Relaxed surfaces of Al3Ga5Zn4O16 (R3m)

Miller indices refer to the conventional cell with roughly a = 5.8 Å, c = 28.7 Å. A slab's termination, or an adsorbate's site, needn't be the most stable one. Unless it was free, the lattice is the bulk crystal's, which may come from another functional.

A (10-14) slab (9 Al, 15 Ga, 48 O and 12 Zn atoms), relaxed in r2SCAN with the first 30 atoms held:
84
Lattice="5.8181 0 0 0 11.6697 0 0 0 26.221" pbc="T T F"
Zn 2.909 10.222 11.011
Zn 2.909 4.275 11.09
O 1.293 1.493 11.908
O 4.525 1.493 11.908
Ga 0 0.014 12.036
O 1.405 7.323 11.99
O 4.413 7.323 11.99
Al 0 2.912 12.085
Zn 0 5.765 12.095
Ga 0 8.742 12.067
O 1.317 10.208 12.145
O 4.501 10.208 12.145
O 1.34 4.229 12.23
O 4.478 4.229 12.23
Zn 2.909 1.499 13.044
Ga 2.909 7.259 13.097
O 0 3.036 14.016
O 0 8.827 14.047
O 0 11.522 14.01
Al 1.429 4.337 14.109
Al 4.389 4.337 14.109
O 0 5.565 14.128
O 2.909 8.823 14.12
Ga 1.444 10.182 14.113
Ga 4.374 10.182 14.113
O 2.909 3.104 14.196
O 2.909 5.72 14.181
O 2.909 11.499 14.22
Zn 0 1.453 15.131
Zn 0 7.176 15.21
Zn 0 0.553 7.663
O 1.647 10.293 7.84
O 4.171 10.293 7.84
O 1.572 4.434 7.852
O 4.246 4.434 7.852
O 1.649 1.297 8.043
O 4.169 1.297 8.043
Zn 2.909 2.987 7.953
Ga 2.909 5.818 8.025
O 1.635 7.316 8.007
O 4.183 7.316 8.007
Ga 2.909 8.763 8.01
Al 2.909 11.575 8.184
Ga 0 4.427 8.804
Zn 0 9.927 8.815
Ga 1.458 7.238 9.94
Ga 4.36 7.238 9.94
O 0 0.233 10.001
O 2.909 0.187 9.993
Al 1.474 1.496 10.006
Al 4.344 1.496 10.006
O 2.909 2.671 9.993
O 0 2.821 10.017
O 0 5.896 10.001
O 2.909 5.916 10.005
O 2.909 8.625 9.956
O 0 8.551 10.131
Ga 2.909 2.87 16.04
O 1.625 4.356 16.091
O 4.194 4.356 16.091
Al 2.909 5.806 16.133
O 1.494 10.241 16.135
O 4.324 10.241 16.135
Ga 2.909 11.611 16.24
O 1.602 1.497 16.288
O 4.216 1.497 16.288
O 1.598 7.095 16.279
O 4.22 7.095 16.279
Zn 2.909 8.723 16.313
Zn 0 4.382 17.342
Ga 0 10.165 17.303
O 2.909 5.88 18.148
Al 1.401 7.273 18.078
Al 4.418 7.273 18.078
O 0 8.524 18.129
O 2.909 0.132 18.153
Ga 1.41 1.342 18.23
Ga 4.408 1.342 18.23
O 0 0.042 18.338
O 0 2.647 18.403
O 0 6.083 18.407
O 2.909 8.266 18.353
O 2.909 2.492 18.837
Zn 2.909 4.243 18.775

A (11-20) slab (12 Al, 20 Ga, 64 O and 16 Zn atoms), relaxed in r2SCAN:
112
Lattice="10.0772 0 0 3.3591 9.5419 0 0 0 25.6751" pbc="T T F"
O 2.84 3.485 6.954
O 9.226 1.06 7.087
O 5.651 5.744 7.095
Al 7.811 0.178 7.331
Ga 4.151 4.642 7.268
O 3.708 8.243 7.348
Ga 5.004 7.293 8.239
O 6.72 1.107 8.277
O 11.04 8.333 8.303
Al 0.253 0.129 8.378
Ga 1.813 3.009 8.407
O 8.356 5.784 8.418
Zn 8.707 2.418 8.475
O 10.172 3.659 8.456
O 5.179 3.685 8.576
Ga 6.703 4.954 8.555
O 3.501 5.838 8.585
Zn 12.024 6.811 8.608
O 6.519 8.398 8.554
O 1.665 1.185 8.682
Zn 5.056 1.82 8.762
Zn 8.184 7.627 8.82
O 9.073 0.835 9.678
O 7.639 3.609 9.739
Ga 9.372 4.815 9.721
O 5.78 5.962 9.85
O 4.304 8.507 9.806
Al 5.873 9.525 9.921
Al 10.818 9.501 9.929
O 2.636 3.667 10.029
O 10.906 5.975 10.03
O 4.11 0.97 10.096
Ga 4.252 4.821 10.065
O 9.245 8.508 10.152
O 6.705 1.097 11.306
Zn 10.081 1.651 11.277
Ga 6.762 2.992 11.31
O 10.096 3.69 11.3
O 8.575 5.912 11.283
O 11.547 8.459 11.331
O 1.811 0.986 11.443
Zn 3.321 2.324 11.439
O 5.016 3.639 11.436
Ga 1.683 4.758 11.362
Zn 6.729 6.59 11.428
Ga 10.071 7.169 11.389
Zn 3.385 7.84 11.363
O 3.364 5.799 11.488
O 6.725 8.524 11.454
Al 8.329 9.526 11.462
Ga 9.238 4.737 12.717
O 10.836 5.902 12.671
O 9.338 8.475 12.68
O 4.124 0.991 12.797
O 7.603 3.658 12.825
Al 5.887 9.524 12.828
Al 10.926 9.524 12.847
O 9.163 0.991 12.878
O 2.564 3.658 12.85
Ga 4.2 4.737 12.958
O 5.798 5.902 13.004
O 4.299 8.475 12.995
O 6.85 0.986 14.232
Zn 8.359 2.324 14.236
O 10.055 3.639 14.239
O 8.403 5.799 14.187
Zn 11.768 6.59 14.247
O 11.763 8.524 14.221
Al 13.368 9.526 14.213
Ga 6.722 4.758 14.313
Ga 5.032 7.169 14.286
Zn 8.424 7.84 14.312
O 6.508 8.459 14.344
O 1.667 1.097 14.369
Zn 5.042 1.651 14.398
Ga 1.724 2.992 14.365
O 5.058 3.69 14.375
O 3.536 5.912 14.392
O 4.206 8.508 15.523
O 9.148 0.97 15.579
O 7.675 3.667 15.646
Ga 9.29 4.821 15.61
O 5.867 5.975 15.645
Al 5.779 9.501 15.746
O 10.819 5.962 15.825
Al 10.911 9.525 15.754
O 2.6 3.609 15.936
O 9.343 8.507 15.869
O 4.034 0.835 15.997
Ga 4.333 4.815 15.954
Zn 10.094 1.82 16.913
Zn 3.145 7.627 16.855
O 6.704 1.185 16.993
O 10.218 3.685 17.099
Ga 11.742 4.954 17.12
O 8.54 5.838 17.09
Zn 6.986 6.811 17.067
O 11.558 8.398 17.121
Zn 3.668 2.418 17.2
O 5.133 3.659 17.219
Al 5.292 0.129 17.297
Ga 6.852 3.009 17.268
O 3.318 5.784 17.258
O 1.682 1.107 17.398
Ga 10.042 7.293 17.437
O 6.001 8.333 17.372
Al 2.772 0.178 18.344
O 8.747 8.243 18.327
Ga 9.189 4.642 18.407
O 4.187 1.06 18.588
O 10.689 5.744 18.58
O 7.879 3.485 18.721

A (10-11) slab (9 Al, 15 Ga, 48 O and 12 Zn atoms), relaxed in r2SCAN with the first 33 atoms held:
84
Lattice="5.8181 0 0 -2.909 9.6886 0 0 0 28.2594" pbc="T T F"
Zn 2.909 2.577 11.365
O 1.504 4.032 11.932
O 4.314 4.032 11.932
O 0 8.978 11.943
O 2.909 8.964 12.135
Zn 0 7.071 12.279
Al 1.48 0.428 12.581
Al 4.338 0.428 12.581
Ga 2.909 5.283 12.606
Ga 0 3.503 12.907
O 2.909 1.531 13.12
O 0 1.649 13.233
O -1.592 6.577 13.299
O 1.592 6.577 13.299
Ga 2.909 7.958 13.828
O -1.616 9.352 14.341
O 1.616 9.352 14.341
O 2.909 4.518 14.434
O 0 4.483 14.498
Zn 2.909 2.529 14.784
Al 0 0.872 15.105
Ga -1.465 5.716 15.07
Ga 1.465 5.716 15.07
Zn 0 8.874 15.372
O 2.909 6.972 15.546
O 0 6.862 15.727
O 1.34 2.002 15.796
O 4.478 2.002 15.796
Zn 0 3.45 16.327
O 0 0.163 16.906
O -1.405 4.905 16.895
O 1.405 4.905 16.895
O 2.909 0.148 17.098
O 1.461 3.21 6.943
O 4.357 3.21 6.943
O 2.909 8.184 7.101
O 0 8.302 7.212
Zn 2.909 6.357 7.498
Ga 0 4.026 7.625
Al -1.523 9.211 7.782
Al 1.523 9.211 7.782
Ga 2.909 2.679 7.881
O 0 0.677 8.1
O 2.909 0.818 8.34
O -1.291 5.677 8.26
O 1.291 5.677 8.26
Ga 0 7.064 8.736
O 0 3.62 9.526
O -1.289 8.454 9.464
O 1.289 8.454 9.464
O 2.909 3.635 9.572
Zn 0 1.628 9.77
Al 2.909 0.013 10.149
Ga -1.442 4.847 10.055
Ga 1.442 4.847 10.055
Zn 2.909 7.967 10.432
O 0 6.095 10.561
O 2.909 5.993 10.779
O 1.557 1.13 10.863
O 4.261 1.13 10.863
Zn 2.909 7.948 17.165
Al 1.423 1.309 17.498
Al 4.395 1.309 17.498
Ga 0 6.15 17.547
Ga 2.909 4.399 17.854
O 0 2.393 18.1
O 2.909 2.53 18.152
O -1.325 7.46 18.224
O 1.325 7.46 18.224
Ga 0 8.831 18.793
O 1.628 0.537 19.317
O 4.19 0.537 19.317
O 0 5.405 19.517
O 2.909 5.365 19.537
Al 2.909 1.843 19.918
Zn 0 3.319 19.853
Ga -1.448 6.706 19.986
Ga 1.448 6.706 19.986
Zn 2.909 9.51 20.049
O 0 7.825 20.517
O 1.615 2.799 20.748
O 4.204 2.799 20.748
O 2.909 7.689 20.691
Zn 2.909 4.133 21.106

A (0001) slab (6 Al, 10 Ga, 32 O and 8 Zn atoms), relaxed in r2SCAN with the first 29 atoms held:
56
Lattice="5.8181 0 0 -2.909 5.0386 0 0 0 32.3789" pbc="T T F"
Ga 0 3.359 11.198
Zn 2.909 1.68 11.832
O 0 0 12.529
O -1.293 2.613 12.482
O 1.293 2.613 12.482
O 0 4.852 12.482
Al 0 1.65 13.54
Al -1.48 4.214 13.54
Al 1.48 4.214 13.54
O 1.34 0.774 14.533
O 4.478 0.774 14.533
O 2.909 3.491 14.533
O 0 3.359 14.629
Zn 2.909 1.68 15.227
Zn 0 0 15.867
Ga 0 3.359 16.512
O 0 1.622 17.202
O 2.909 1.68 17.247
O -1.504 4.227 17.202
O 1.504 4.227 17.202
Ga 1.465 0.846 18.317
Ga 4.354 0.846 18.317
Ga 2.909 3.347 18.317
O 0 0 19.331
O 2.909 0.158 19.471
O 1.592 2.44 19.471
O 4.226 2.44 19.471
Zn 0 3.359 20.135
Ga 2.909 1.68 20.74
Ga 0 0 7.507
O 1.519 0.877 7.692
O 4.299 0.877 7.692
O 2.909 3.285 7.692
O 0 3.359 7.8
Ga 2.909 0 8.718
Ga -1.455 2.519 8.718
Ga 1.455 2.519 8.718
O 2.909 1.68 9.813
O 0 1.826 9.965
O -1.328 4.126 9.965
O 1.328 4.126 9.965
Zn 0 0 10.599
Zn 0 0 21.273
O 1.58 0.912 22.013
O 4.238 0.912 22.013
O 2.909 3.215 22.013
O 0 3.359 22.143
Al 2.909 0.034 23.108
Al 1.484 2.503 23.108
Al 4.334 2.503 23.108
O 2.909 1.68 24.016
O 0 1.842 24.182
O -1.314 4.117 24.182
O 1.314 4.117 24.182
Zn 0 0 24.394
Zn 0 3.359 25.417
